Relaxed structures from a DFT study of the gas-phase ligand exchange TaI5 + Al(C2H5)3 → Ta(C2H5)I4 + Al(C2H5)2I

They can include metastable forms and fragments. Learned potentials proposed many of the starting structures.

A free molecule (2 C, 5 H, 4 I and 1 Ta atoms, singlet), relaxed in ωB97X-D3(BJ):
12
pbc="F F F"
Ta 1.086 -0.081 0.906
C 0.026 -0.072 -0.959
H 0.426 0.724 -1.603
H 0.189 -1.03 -1.472
C -1.466 0.15 -0.67
H -2.044 0.155 -1.608
H -1.645 1.115 -0.168
H -1.881 -0.646 -0.033
I 3.656 -0.428 0.772
I -0.149 0.239 3.206
I 0.551 -2.681 0.994
I 1.251 2.556 0.635

The products' complex (1 Al, 6 C, 15 H, 5 I and 1 Ta atoms, singlet), relaxed in ωB97X-D3(BJ):
28
pbc="F F F"
Ta 0.075 -2.062 1.766
I 2.307 -3.31 2.251
I 1.654 0.169 0.871
I -2.192 -0.435 1.067
I -0.058 -0.675 4.039
I -1.541 -4.016 2.363
Al -0.538 1.288 -0.07
C -0.6 1.044 -2.014
H -1.078 1.962 -2.406
H -1.294 0.225 -2.273
C 0.751 0.83 -2.712
H 1.47 1.631 -2.469
H 0.656 0.801 -3.81
H 1.221 -0.117 -2.399
C -0.02 -2.299 -0.408
H -0.941 -2.899 -0.522
H -0.218 -1.368 -0.951
C 1.156 -3.029 -1.074
H 2.095 -2.467 -0.951
H 0.969 -3.137 -2.155
H 1.31 -4.035 -0.659
C -0.768 2.994 0.843
H -0.013 3.692 0.432
H -1.744 3.407 0.523
C -0.683 2.964 2.373
H 0.293 2.582 2.716
H -1.448 2.299 2.806
H -0.822 3.961 2.823

The reactants' complex (1 Al, 6 C, 15 H, 5 I and 1 Ta atoms, singlet), relaxed in ωB97X-D3(BJ):
28
pbc="F F F"
Ta 1.299 -1.777 -2.03
I 3.494 -0.281 -1.839
I 1.929 -2.418 -4.456
I -1.006 -3.087 -2.264
I -0.106 0.547 -2.507
I 2.354 -3.685 -0.591
Al -0.572 0.877 0.244
C 0.364 2.543 0.684
H -0.137 3.384 0.169
H 0.199 2.737 1.762
C 1.867 2.557 0.376
H 2.359 3.499 0.675
H 2.058 2.419 -0.701
H 2.398 1.739 0.895
C -2.522 0.743 0.406
H -2.984 1.605 -0.109
H -2.775 0.887 1.475
C -3.138 -0.567 -0.103
H -2.711 -1.446 0.41
H -4.232 -0.612 0.039
H -2.946 -0.709 -1.179
C 0.471 -0.82 0.434
H -0.121 -1.539 -0.174
H 1.446 -0.559 -0.034
C 0.712 -1.403 1.824
H 1.295 -2.338 1.817
H 1.254 -0.68 2.455
H -0.248 -1.616 2.322
